Relaxed structures from a DFT study of Cl on O's site in amorphous In-Ga oxide (In:Ga = 1:5)

They can include metastable forms and reference structures, such as a clean host or a free molecule. Learned potentials proposed many of the starting structures, and made any amorphous part.

A periodic cell (ClGa60In12O107, charge +1), relaxed in r2SCAN:
180
Lattice="13.0556 0 0 0 13.0556 0 0 0 13.0556" pbc="T T T"
O 7.936 1.041 0.003
Ga 9.875 9.94 0.014
O 0.076 7.078 0.059
In 7.915 7.703 0.087
O 1.665 11.484 0.118
O 11.627 5.018 0.289
O 9.369 11.679 0.257
Ga 0.361 4.612 0.599
O 9.535 6.392 0.602
In 1.986 7.649 0.649
O 0.211 2.728 0.736
Ga 11.371 6.877 0.748
O 5.805 3.321 0.892
O 2.13 5.416 0.915
O 11.137 8.79 0.897
Ga 4.675 9.106 0.946
O 4.655 0.554 1.012
Ga 4.194 2.326 1.029
Ga 5.5 5.118 1.136
O 9.073 3.643 1.23
O 7.041 6.036 1.297
O 8.46 9.306 1.294
O 3.956 10.779 1.448
O 6.624 11.988 1.384
O 12.304 11.261 1.494
O 10.209 0.631 1.694
Ga 8.594 5.3 1.843
Ga 2.059 10.846 1.803
O 3.559 8.013 1.949
Ga 12.246 9.556 2.135
O 1.1 9.243 2.158
In 8.553 11.992 2.227
Ga 4.981 12.182 2.174
O 0.045 0.611 2.306
O 3.114 2.943 2.324
Ga 2.682 4.716 2.549
Ga 0.093 2.472 2.625
O 0.512 4.447 2.613
O 4.494 5.5 2.619
O 11.773 6.716 2.594
O 6.044 8.408 2.621
Ga 11.555 12.613 2.608
In 9.318 2.212 2.803
Ga 7.746 9.052 2.973
Ga 4.722 7.26 3.178
O 10.278 11.337 3.306
O 2.108 11.862 3.306
O 11.381 2.738 3.403
O 7.731 3.435 3.538
O 9.067 5.832 3.518
O 8.178 0.582 3.583
O 7.639 10.733 3.687
Ga 10.39 7.103 3.778
Ga 12.919 5.723 3.868
O 9.352 8.6 3.902
Ga 0.951 0.165 3.963
O 12.097 9.335 3.974
O 4.857 11.876 3.972
O 1.344 1.994 4.073
O 1.335 6.818 4.202
O 4.782 2.05 4.386
O 2.757 4.525 4.42
Ga 3.072 2.651 4.456
In 1.035 8.862 4.529
O 12.241 12.767 4.474
Ga 6.297 2.93 4.662
Ga 10.42 10 4.654
Ga 6.25 10.938 4.836
Ga 8.309 4.787 4.858
O 3.971 7.297 4.878
Ga 3.251 11.609 4.945
Ga 11.5 3.397 5.104
O 11.529 6.414 5.059
O 2.817 9.772 5.114
O 13.05 4.303 5.311
O 6.434 4.654 5.343
O 5.972 9.258 5.341
Ga 8.027 0.355 5.36
O 9.695 3.644 5.43
Ga 2.647 6.08 5.367
O 1.969 12.81 5.593
Ga 4.312 8.87 5.848
O 7.439 2.037 6.036
Ga 11.282 12.751 6.008
O 6.938 12.132 6.076
O 9.67 0.599 6.177
O 10.601 11.063 6.197
O 8.348 5.854 6.4
O 10.309 8.633 6.426
O 2.656 2.75 6.46
Ga 11.793 7.499 6.539
O 0.317 8.423 6.506
O 4.235 11.569 6.611
O 11.47 2.379 6.656
Ga 1.187 3.884 6.668
Ga 9.548 2.381 6.781
O 1.72 5.629 6.955
Ga 6.646 5.407 7.056
Cl 4.388 5.872 7.236
Ga 1.337 12.438 7.244
O 5.118 1.282 7.339
O 12.646 13.031 7.286
Ga 5.687 12.581 7.414
In 9.008 7.255 7.741
O 4.439 9.009 7.693
Ga 3.42 1.775 7.833
Ga 10.394 10.126 7.814
Ga 6.876 2.104 7.861
O 11.108 6.568 7.934
O 1.838 10.823 7.892
Ga 12.543 1.727 7.966
O 6.208 3.845 8.108
O 6.848 6.909 8.239
O 0.582 3.174 8.306
Ga 3.69 10.644 8.289
O 8.769 2.635 8.41
O 7.262 0.355 8.466
O 2.004 0.659 8.451
In 0.787 9.117 8.456
O 9.018 9.164 8.664
Ga 2.191 6.023 8.752
Ga 5.565 8.065 8.821
O 11.824 9.504 8.82
O 2.331 7.822 8.882
O 10.191 11.803 8.921
O 5.068 11.764 8.966
O 11.49 1.353 9.366
O 9.121 5.82 9.422
O 4.014 2.394 9.506
Ga 4.926 4.038 9.462
O 0.524 5.721 9.547
Ga 8.588 12.645 9.457
Ga 10.981 5.871 9.597
O 3.311 4.901 9.785
O 6.423 9.287 9.932
Ga 0.226 3.885 10.111
O 11.418 4.146 10.064
O 3.325 10.148 10.12
Ga 11.338 12.723 10.142
Ga 1.348 0.497 10.232
In 9.974 2.592 10.165
O 4.537 7.426 10.225
Ga 8.243 9.524 10.262
O 0.106 12.188 10.345
Ga 5.958 11.04 10.37
Ga 7.802 5.259 10.515
O 7.793 11.346 10.464
Ga 11.77 8.955 10.602
O 6.277 4.16 10.739
Ga 2.912 8.384 10.661
O 0.574 8.715 10.665
O 9.517 0.523 10.786
O 0.569 2.072 10.897
O 11.514 7.105 10.894
O 2.893 0.126 11.137
Ga 4.05 1.548 11.165
Ga 0.386 6.758 11.225
O 7.222 6.714 11.403
O 8.77 3.937 11.531
O 5.805 1.256 11.578
O 2.247 6.885 11.616
Ga 5.461 7.104 11.733
O 9.06 8.889 11.735
O 11.268 10.362 11.658
O 0.8 4.62 11.779
In 2.926 4.845 11.92
In 3.309 11.21 11.955
O 5.359 11.602 11.984
O 11.687 0.142 12.239
O 10.743 2.419 12.259
In 7.05 2.818 12.324
Ga 12.509 1.832 12.406
O 3.494 2.824 12.395
In 12.806 11.454 12.503
O 3.219 9.096 12.56
O 4.657 5.765 12.69
Ga 9.749 0.406 12.809
O 5.925 8.501 12.847
Ga 10.18 4.059 12.873
Ga 6.285 13.027 12.916

A periodic cell (ClGa60In12O107, charge +1), relaxed in HSE06:
180
Lattice="13.0556 0 0 0 13.0556 0 0 0 13.0556" pbc="T T T"
O 0.082 7.08 0.076
Ga 9.868 9.915 0.052
O 1.648 11.523 0.077
In 7.88 7.706 0.153
O 11.615 5.04 0.268
O 9.388 11.667 0.28
Ga 0.344 4.623 0.607
O 0.179 2.743 0.739
O 9.545 6.458 0.678
In 1.99 7.632 0.691
Ga 11.379 6.891 0.777
Ga 4.529 9.175 0.763
O 5.776 3.28 0.863
O 2.118 5.426 0.931
O 11.16 8.803 0.933
O 4.625 0.545 0.988
Ga 4.165 2.311 1.005
Ga 5.49 5.08 1.103
O 7.093 5.863 1.082
O 9.145 3.651 1.282
O 8.471 9.303 1.341
O 3.925 10.802 1.436
O 6.61 12.018 1.371
O 12.359 11.275 1.515
O 10.2 0.638 1.683
Ga 2.026 10.888 1.768
Ga 8.615 5.305 1.851
O 3.676 8.019 1.911
O 1.143 9.238 2.103
Ga 12.304 9.56 2.126
In 8.534 11.964 2.224
Ga 4.964 12.188 2.153
O 0.031 0.63 2.311
O 3.106 2.93 2.311
Ga 2.705 4.702 2.534
Ga 0.081 2.483 2.634
O 0.496 4.445 2.614
O 4.5 5.478 2.584
O 11.79 6.712 2.618
Ga 11.548 12.627 2.596
In 9.324 2.201 2.815
O 6.399 7.947 2.791
Ga 7.827 8.995 3.053
Ga 4.809 7.226 3.168
O 10.278 11.357 3.292
O 2.089 11.866 3.293
O 11.372 2.73 3.427
O 9.053 5.848 3.532
O 8.199 0.563 3.582
O 7.748 3.422 3.559
O 7.615 10.708 3.663
Ga 10.405 7.082 3.794
Ga 12.934 5.719 3.881
O 9.456 8.624 3.943
O 4.837 11.884 3.948
Ga 0.938 0.167 3.957
O 12.173 9.393 3.97
O 1.347 1.989 4.066
O 1.336 6.824 4.218
O 4.781 2.076 4.397
O 2.757 4.523 4.4
Ga 3.067 2.651 4.454
O 12.227 12.778 4.47
In 1.039 8.848 4.581
Ga 10.493 10.045 4.625
Ga 6.305 2.937 4.668
O 3.969 7.296 4.843
Ga 6.237 10.962 4.811
Ga 8.31 4.799 4.873
Ga 3.237 11.605 4.931
Ga 11.489 3.403 5.115
O 11.546 6.416 5.074
O 2.802 9.771 5.124
O 13.046 4.296 5.316
O 5.926 9.292 5.292
Ga 8.03 0.357 5.358
O 6.45 4.649 5.359
Ga 2.667 6.071 5.352
O 9.693 3.662 5.46
O 1.951 12.793 5.579
Ga 4.303 8.854 5.831
O 7.442 2.03 6.042
Ga 11.283 12.747 6.011
O 6.921 12.145 6.056
O 9.668 0.589 6.181
O 10.646 11.039 6.2
O 8.347 5.866 6.42
O 2.648 2.751 6.457
O 0.297 8.404 6.529
O 10.303 8.609 6.503
Ga 11.777 7.476 6.574
O 4.22 11.587 6.6
O 11.455 2.374 6.65
Ga 1.185 3.886 6.669
Ga 9.54 2.375 6.784
O 1.75 5.617 6.946
Ga 6.653 5.412 7.068
Cl 4.399 5.88 7.216
Ga 1.333 12.446 7.236
O 12.647 13.047 7.28
O 5.116 1.283 7.359
Ga 5.678 12.583 7.404
O 4.44 9.01 7.675
Ga 3.418 1.787 7.828
In 9.004 7.252 7.773
Ga 10.399 10.098 7.827
Ga 6.876 2.099 7.863
O 1.829 10.827 7.876
Ga 12.528 1.739 7.955
O 11.101 6.524 7.951
O 6.213 3.844 8.112
O 6.835 6.922 8.239
O 0.568 3.177 8.299
Ga 3.684 10.641 8.261
O 1.996 0.671 8.438
O 8.772 2.619 8.418
In 0.794 9.122 8.446
O 7.261 0.347 8.463
Ga 2.203 6.02 8.743
O 9.038 9.148 8.721
Ga 5.556 8.077 8.829
O 11.847 9.516 8.837
O 2.327 7.818 8.864
O 5.066 11.747 8.947
O 10.184 11.798 8.911
O 11.482 1.37 9.356
O 4.002 2.425 9.495
Ga 4.942 4.052 9.464
O 9.112 5.831 9.46
Ga 8.584 12.634 9.456
O 0.556 5.71 9.561
Ga 10.966 5.875 9.623
O 3.344 4.935 9.789
O 6.42 9.302 9.928
Ga 0.213 3.893 10.112
O 11.411 4.151 10.071
O 3.285 10.155 10.091
Ga 11.321 12.741 10.116
Ga 1.313 0.527 10.208
In 9.971 2.597 10.168
O 4.526 7.477 10.247
Ga 8.233 9.518 10.297
O 0.079 12.219 10.345
Ga 5.954 11.047 10.359
O 7.783 11.349 10.471
Ga 7.81 5.283 10.576
Ga 2.864 8.39 10.642
Ga 11.809 8.955 10.609
O 6.29 4.17 10.744
O 0.609 8.702 10.65
O 9.533 0.51 10.774
O 0.548 2.09 10.897
O 11.542 7.112 10.889
O 2.865 0.168 11.1
Ga 4.029 1.579 11.146
Ga 0.396 6.744 11.244
O 7.22 6.766 11.402
O 5.773 1.262 11.567
O 8.765 3.937 11.563
O 2.251 6.897 11.645
Ga 5.457 7.095 11.736
O 11.287 10.323 11.692
O 0.796 4.632 11.788
O 9.015 8.898 11.789
In 2.912 4.857 11.911
In 3.249 11.268 11.867
O 5.311 11.598 11.964
O 10.74 2.42 12.237
O 11.678 0.154 12.255
In 7.03 2.812 12.308
Ga 12.498 1.838 12.41
O 3.462 2.835 12.382
O 3.128 9.147 12.528
In 12.776 11.476 12.512
O 4.646 5.746 12.666
Ga 9.735 0.39 12.81
Ga 10.19 4.035 12.89
O 5.891 8.485 12.889
Ga 6.253 13.033 12.897
O 7.92 1.033 13.002

A periodic cell (Ga60In12O108), relaxed in r2SCAN:
180
Lattice="13.0556 0 0 0 13.0556 0 0 0 13.0556" pbc="T T T"
O 0.07 7.161 0.01
In 7.93 7.707 0.102
O 1.684 11.55 0.093
O 11.678 5.022 0.239
O 9.405 11.678 0.238
Ga 0.401 4.568 0.598
O 9.557 6.366 0.567
O 0.214 2.698 0.729
Ga 11.396 6.881 0.714
In 1.975 7.645 0.718
O 5.822 3.357 0.91
O 2.115 5.441 0.948
O 11.14 8.796 0.923
Ga 4.656 9.146 0.909
O 4.646 0.618 1.039
Ga 4.185 2.399 1.083
O 9.11 3.645 1.22
Ga 5.496 5.146 1.194
O 7.061 6.037 1.311
O 8.481 9.322 1.286
O 3.982 10.842 1.401
O 6.645 12.066 1.39
O 12.34 11.274 1.478
O 10.238 0.627 1.684
Ga 8.617 5.295 1.838
Ga 2.078 10.886 1.768
O 3.591 8.085 1.98
O 1.135 9.278 2.093
Ga 12.279 9.57 2.136
In 8.591 11.977 2.215
Ga 4.993 12.236 2.178
O 0.055 0.619 2.327
O 3.145 3.118 2.37
O 11.73 6.641 2.544
O 0.522 4.372 2.619
O 6.107 8.409 2.641
Ga 11.581 12.603 2.609
Ga 0.096 2.467 2.654
Ga 2.619 4.935 2.715
O 4.491 5.574 2.659
In 9.365 2.213 2.799
Ga 7.797 9.048 2.98
Ga 4.753 7.324 3.209
O 10.331 11.295 3.289
O 2.153 11.883 3.282
O 11.377 2.775 3.474
O 9.037 5.835 3.523
O 8.241 0.567 3.584
O 7.786 3.414 3.57
O 1.443 6.717 3.645
Ga 10.396 7.071 3.741
O 7.669 10.739 3.672
Ga 12.967 5.726 3.801
O 9.407 8.596 3.882
Ga 0.983 0.156 3.975
O 12.195 9.283 3.966
O 4.873 11.845 3.961
O 1.401 1.978 4.065
O 4.838 1.958 4.295
Ga 3.147 2.64 4.358
In 1.191 8.618 4.42
O 12.268 12.753 4.475
Ga 6.331 2.86 4.643
O 2.903 4.517 4.573
Ga 10.522 9.959 4.652
Ga 6.274 10.923 4.816
Ga 8.232 4.825 4.879
O 4.048 7.248 4.929
Ga 3.262 11.552 4.933
O 11.565 6.38 5.002
O 2.869 9.703 5.075
Ga 11.491 3.536 5.151
O 0.052 4.351 5.322
O 6.339 4.584 5.315
Ga 8.077 0.329 5.36
O 6.016 9.253 5.354
O 9.689 3.808 5.552
O 1.982 12.749 5.591
Ga 3.555 5.691 5.835
Ga 4.362 8.835 5.871
O 7.479 2.011 6.029
Ga 11.315 12.752 6.011
O 6.971 12.114 6.059
O 9.713 0.614 6.177
O 10.644 11.058 6.188
O 8.087 6.038 6.302
O 2.738 2.696 6.438
O 0.405 8.268 6.417
O 10.375 8.626 6.383
Ga 11.822 7.458 6.488
O 11.468 2.435 6.648
Ga 1.315 3.901 6.596
O 4.264 11.522 6.599
Ga 9.554 2.408 6.773
O 2.042 5.546 6.982
Ga 6.418 5.456 7.043
O 12.682 0.013 7.274
O 5.152 1.24 7.336
O 4.644 5.897 7.267
Ga 1.357 12.416 7.252
Ga 5.721 12.543 7.401
In 8.984 7.187 7.729
O 4.495 8.979 7.707
Ga 3.46 1.749 7.834
O 11.1 6.502 7.849
Ga 10.436 10.087 7.788
Ga 12.565 1.779 7.932
Ga 6.894 2.082 7.854
O 1.867 10.787 7.873
O 6.186 3.799 8.054
O 0.651 3.186 8.253
In 0.848 9.035 8.35
Ga 3.726 10.615 8.291
O 7.303 0.329 8.448
O 8.774 2.634 8.41
O 2.056 0.619 8.451
O 6.856 6.748 8.478
O 9.066 9.104 8.638
Ga 2.325 6.018 8.748
Ga 5.547 7.965 8.847
O 11.895 9.464 8.757
O 2.412 7.82 8.867
O 10.233 11.772 8.904
O 5.112 11.733 8.954
O 11.504 1.38 9.327
Ga 4.957 4.046 9.412
O 9.181 5.809 9.409
Ga 8.623 12.615 9.441
O 4.022 2.402 9.506
O 0.617 5.729 9.516
Ga 11.037 5.87 9.548
O 3.4 4.934 9.809
O 6.445 9.245 9.914
O 11.478 4.148 10.014
In 9.989 2.619 10.149
Ga 0.289 3.9 10.063
O 3.363 10.168 10.131
Ga 11.362 12.751 10.1
Ga 1.378 0.508 10.218
Ga 8.265 9.472 10.233
O 4.517 7.452 10.285
O 0.122 12.21 10.328
Ga 7.777 5.316 10.43
Ga 5.99 10.999 10.365
O 7.831 11.301 10.428
O 0.666 8.714 10.604
Ga 11.869 8.961 10.558
O 6.298 4.175 10.703
Ga 2.881 8.419 10.685
O 9.556 0.509 10.755
O 11.582 7.114 10.82
O 0.592 2.086 10.866
O 2.916 0.16 11.146
Ga 4.054 1.599 11.186
Ga 0.435 6.736 11.217
O 7.235 6.708 11.441
O 8.784 3.98 11.5
O 5.809 1.312 11.6
O 11.325 10.325 11.645
O 2.272 6.9 11.653
O 9.076 8.879 11.73
O 0.836 4.628 11.764
Ga 5.476 7.115 11.759
In 2.962 4.879 11.947
In 3.345 11.249 11.955
O 5.403 11.636 11.964
O 11.703 0.161 12.223
O 10.755 2.449 12.226
In 7.067 2.878 12.32
Ga 12.518 1.854 12.369
O 3.491 2.858 12.43
In 12.824 11.475 12.486
O 3.203 9.133 12.578
O 4.677 5.789 12.735
Ga 9.769 0.412 12.787
Ga 10.19 4.102 12.843
Ga 6.303 0.021 12.91
O 5.939 8.527 12.857
O 7.969 1.074 13.015
Ga 9.906 9.931 13.051

A periodic cell (ClGa60In12O107, charge -1), relaxed in r2SCAN:
180
Lattice="13.0556 0 0 0 13.0556 0 0 0 13.0556" pbc="T T T"
O 1.573 11.454 0.004
O 7.985 1.02 0.074
O 0.163 7.161 0.086
In 7.88 7.71 0.116
O 9.302 11.744 0.25
O 11.679 5.121 0.271
Ga 11.348 7.049 0.383
O 11.347 9.143 0.36
Ga 0.429 4.68 0.602
O 9.562 6.568 0.641
In 2.119 7.594 0.748
O 0.206 2.776 0.773
Ga 4.572 9.214 0.768
O 5.788 3.256 0.871
O 7.177 5.758 0.936
O 4.599 0.552 0.97
Ga 4.143 2.328 0.977
Ga 5.532 5.061 1.056
O 2.102 5.517 1.135
O 9.272 3.657 1.295
O 8.532 9.305 1.319
O 3.834 10.832 1.323
O 6.562 11.977 1.385
O 12.627 11.114 1.636
O 10.236 0.606 1.721
Ga 8.711 5.334 1.788
Ga 1.666 10.919 1.769
O 3.856 8.044 1.988
O 1.191 9.1 2.118
Ga 12.301 9.25 2.055
Ga 4.863 12.167 2.099
In 8.51 12.055 2.203
O 0.076 0.609 2.287
O 3.125 2.964 2.327
O 11.699 7.407 2.27
Ga 11.628 12.55 2.54
Ga 0.076 2.492 2.632
Ga 2.918 4.763 2.572
O 4.678 5.465 2.636
O 0.269 4.466 2.668
In 9.341 2.196 2.824
O 6.657 7.746 2.809
Ga 7.896 9.016 3.051
O 10.289 11.332 3.146
Ga 4.984 7.231 3.224
O 2.069 11.853 3.282
O 11.377 2.601 3.454
O 9.222 5.805 3.488
O 8.112 0.61 3.564
O 7.758 3.454 3.565
Ga 10.505 7.149 3.633
O 7.641 10.731 3.645
O 4.802 11.884 3.907
Ga 0.931 0.163 3.971
O 9.488 8.641 3.955
O 12.217 9.467 3.964
O 1.338 1.992 4.076
Ga 0.104 5.544 4.134
O 1.447 6.804 4.288
O 4.773 2.091 4.417
O 2.747 4.535 4.421
Ga 3.049 2.655 4.497
Ga 10.54 10.092 4.511
O 12.216 12.74 4.451
In 1.007 8.814 4.625
Ga 6.29 2.98 4.667
Ga 6.215 10.977 4.748
Ga 8.36 4.8 4.849
O 11.706 6.502 4.883
O 4.112 7.23 4.895
Ga 3.216 11.568 4.9
Ga 11.507 3.25 5.136
O 5.885 9.281 5.134
O 2.798 9.734 5.117
Ga 7.949 0.375 5.342
O 6.405 4.705 5.32
O 13.03 4.174 5.441
O 9.724 3.604 5.459
Ga 2.777 6.054 5.463
O 1.974 12.8 5.572
Ga 4.306 8.847 5.815
O 6.863 12.14 6.029
Ga 11.248 12.732 5.995
O 9.585 0.508 6.149
O 7.427 2.062 6.062
O 10.597 10.999 6.117
O 8.361 5.738 6.446
O 2.66 2.781 6.5
O 10.269 8.5 6.513
O 11.425 2.106 6.586
Ga 11.786 7.431 6.559
O 0.268 8.437 6.606
O 4.211 11.535 6.571
Ga 9.504 2.305 6.778
Ga 1.185 3.857 6.839
O 1.526 5.69 6.89
Ga 6.611 5.349 7.067
Ga 1.373 12.441 7.236
O 5.095 1.304 7.323
O 12.641 12.884 7.269
Cl 4.232 5.742 7.361
Ga 5.629 12.602 7.379
O 4.444 8.969 7.659
Ga 10.283 10.053 7.73
O 11.111 6.311 7.816
In 9.054 7.134 7.787
Ga 3.435 1.849 7.905
Ga 6.852 2.123 7.914
O 1.836 10.814 7.896
Ga 12.479 1.563 7.974
O 6.829 6.902 8.137
O 6.243 3.854 8.187
O 0.387 3.054 8.277
Ga 3.679 10.605 8.26
O 2.006 0.666 8.446
O 7.222 0.361 8.452
O 8.85 2.552 8.457
O 8.931 9.105 8.648
In 0.655 9.247 8.59
Ga 1.652 6.178 8.697
O 10.091 11.786 8.743
Ga 5.578 8.028 8.793
O 11.667 9.407 8.81
O 2.206 7.908 8.923
O 5.026 11.766 8.922
O 11.528 1.159 9.428
Ga 8.576 12.67 9.431
O 4.075 2.433 9.539
O 2.034 4.567 9.473
O 9.295 5.869 9.536
Ga 11.216 5.9 9.638
O 0.036 6.415 9.6
Ga 5.056 4.148 9.734
O 6.355 9.293 9.912
O 11.615 4.124 10.144
O 3.368 10.133 10.119
Ga 11.283 12.442 10.126
Ga 1.338 0.403 10.229
In 10.143 2.551 10.184
Ga 0.442 3.764 10.202
O 4.563 7.368 10.202
Ga 8.171 9.539 10.221
Ga 5.904 11.059 10.337
O 0.118 12.09 10.292
O 7.739 11.361 10.406
Ga 3.018 8.363 10.63
Ga 11.458 9.042 10.632
Ga 8.036 5.244 10.664
O 9.562 0.442 10.807
O 6.65 4.001 10.794
O 0.313 9.062 10.868
O 0.63 1.962 10.973
O 2.935 0.088 11.081
Ga 4.079 1.536 11.16
O 11.3 7.252 11.185
O 7.256 6.748 11.339
Ga 0.353 7.137 11.299
O 11.004 10.745 11.26
In 3.049 4.832 11.455
O 2.223 6.923 11.527
O 5.843 1.222 11.587
O 9.039 3.921 11.603
Ga 5.493 7.036 11.73
O 8.993 8.958 11.717
O 0.947 4.599 11.845
In 3.28 11.235 11.969
O 5.353 11.556 11.986
O 10.857 2.269 12.317
O 3.455 2.79 12.366
In 7.171 2.771 12.383
In 12.722 11.143 12.42
O 11.819 0.004 12.459
Ga 12.642 1.666 12.518
O 3.2 9.058 12.521
O 4.567 5.82 12.735
Ga 9.858 0.427 12.815
Ga 10.397 3.943 12.913
O 5.921 8.482 12.862
Ga 6.278 13.017 12.914
Ga 9.73 10.027 13.051

A periodic cell (ClGa60In12O107, charge -1), relaxed in HSE06:
180
Lattice="13.0556 0 0 0 13.0556 0 0 0 13.0556" pbc="T T T"
O 7.972 1.003 0.047
Ga 9.72 9.999 0.021
O 1.578 11.424 0.007
O 0.158 7.194 0.05
In 7.875 7.701 0.11
O 11.691 5.138 0.239
O 9.333 11.725 0.28
Ga 11.361 7.061 0.412
O 11.327 9.117 0.389
Ga 0.424 4.668 0.61
O 9.573 6.567 0.63
In 2.103 7.589 0.724
Ga 4.553 9.203 0.741
O 0.194 2.779 0.785
O 5.812 3.254 0.843
O 4.622 0.546 0.99
Ga 4.168 2.321 0.966
O 7.184 5.791 0.992
Ga 5.557 5.056 1.051
O 2.058 5.537 1.18
O 9.309 3.681 1.323
O 8.52 9.273 1.331
O 3.832 10.809 1.356
O 6.565 11.96 1.373
O 12.594 11.124 1.634
O 10.211 0.609 1.728
Ga 8.732 5.35 1.797
Ga 1.765 10.886 1.762
O 3.838 8.027 1.953
O 1.195 9.107 2.103
Ga 12.312 9.263 2.054
Ga 4.875 12.15 2.104
In 8.505 12.057 2.213
O 0.051 0.618 2.299
O 3.16 2.973 2.309
O 11.717 7.407 2.288
Ga 0.048 2.494 2.646
Ga 2.943 4.763 2.556
O 4.686 5.467 2.619
Ga 11.613 12.556 2.553
O 0.208 4.459 2.674
In 9.336 2.197 2.821
O 6.624 7.782 2.851
Ga 7.892 9.017 3.063
Ga 4.961 7.232 3.205
O 10.273 11.355 3.176
O 2.071 11.852 3.274
O 11.352 2.586 3.483
O 9.223 5.825 3.498
O 8.11 0.612 3.566
O 7.785 3.449 3.589
Ga 10.51 7.162 3.64
O 7.622 10.733 3.639
O 4.802 11.872 3.909
Ga 0.932 0.159 3.955
O 1.358 1.985 4.049
O 9.499 8.656 3.953
O 12.226 9.475 3.962
Ga 0.094 5.543 4.132
O 1.429 6.803 4.303
O 4.784 2.122 4.422
O 2.743 4.537 4.4
Ga 3.055 2.66 4.486
Ga 10.55 10.102 4.517
O 12.223 12.738 4.456
In 1.006 8.808 4.624
Ga 6.31 2.985 4.678
Ga 6.216 10.979 4.762
Ga 8.372 4.818 4.863
O 11.7 6.504 4.891
O 4.089 7.241 4.874
Ga 3.212 11.566 4.9
O 2.79 9.732 5.114
Ga 11.488 3.26 5.152
O 5.894 9.299 5.192
Ga 7.956 0.377 5.343
O 6.435 4.702 5.33
O 13.02 4.17 5.435
Ga 2.773 6.047 5.45
O 9.724 3.64 5.513
O 1.962 12.785 5.564
Ga 4.302 8.844 5.81
O 6.862 12.154 6.029
Ga 11.253 12.739 5.993
O 9.59 0.514 6.145
O 7.434 2.057 6.072
O 10.607 11.007 6.123
O 8.355 5.786 6.443
O 2.656 2.771 6.491
O 10.264 8.514 6.518
O 11.411 2.109 6.59
Ga 11.771 7.443 6.553
O 0.267 8.423 6.587
O 4.21 11.544 6.569
Ga 9.497 2.304 6.791
Ga 1.18 3.839 6.822
O 1.549 5.66 6.884
Ga 6.621 5.361 7.072
Ga 1.367 12.453 7.232
O 5.096 1.298 7.328
Cl 4.247 5.746 7.33
O 12.642 12.907 7.27
Ga 5.631 12.603 7.384
O 4.425 8.963 7.655
Ga 10.298 10.058 7.733
O 11.11 6.367 7.848
In 9.051 7.147 7.804
Ga 3.437 1.851 7.899
Ga 6.849 2.123 7.917
O 1.836 10.825 7.884
Ga 12.46 1.58 7.979
O 6.822 6.91 8.146
O 6.244 3.857 8.175
Ga 3.68 10.607 8.242
O 0.37 3.068 8.264
O 2.003 0.674 8.443
O 7.22 0.365 8.465
O 8.852 2.538 8.473
In 0.694 9.226 8.538
Ga 1.675 6.127 8.691
O 8.969 9.103 8.675
Ga 5.571 8.037 8.79
O 11.72 9.473 8.784
O 10.08 11.782 8.764
O 2.205 7.856 8.9
O 5.029 11.75 8.918
O 11.509 1.16 9.423
Ga 8.572 12.675 9.447
O 4.091 2.417 9.53
O 2.061 4.523 9.474
O 9.281 5.856 9.532
Ga 11.203 5.905 9.649
O 0.065 6.267 9.627
Ga 5.062 4.143 9.73
O 6.367 9.302 9.891
O 11.591 4.12 10.147
O 3.34 10.115 10.089
Ga 11.285 12.44 10.117
Ga 1.323 0.439 10.225
In 10.143 2.55 10.195
Ga 0.429 3.81 10.199
O 4.566 7.391 10.207
Ga 8.178 9.551 10.224
Ga 5.902 11.053 10.338
O 0.108 12.133 10.332
O 7.728 11.367 10.415
Ga 2.99 8.346 10.609
Ga 11.556 9.071 10.597
Ga 8.032 5.225 10.662
O 9.574 0.431 10.818
O 6.669 3.957 10.76
O 0.394 8.987 10.763
O 0.609 1.99 10.964
O 2.912 0.095 11.076
Ga 4.073 1.527 11.147
O 11.319 7.287 11.113
Ga 0.364 7.1 11.271
O 11.069 10.733 11.281
In 3.064 4.811 11.441
O 7.24 6.704 11.367
O 2.239 6.901 11.53
O 5.828 1.192 11.584
O 9.022 3.917 11.621
Ga 5.479 7.021 11.729
O 8.948 8.975 11.741
O 0.975 4.584 11.862
In 3.236 11.221 11.902
O 5.307 11.539 11.977
O 10.845 2.298 12.313
In 7.157 2.736 12.346
O 3.472 2.773 12.363
O 11.8 0.058 12.493
Ga 12.624 1.713 12.504
O 3.182 9.065 12.504
In 12.693 11.246 12.503
O 4.575 5.792 12.736
Ga 9.844 0.419 12.825
Ga 10.389 3.967 12.913
O 5.909 8.459 12.863
Ga 6.255 12.998 12.913
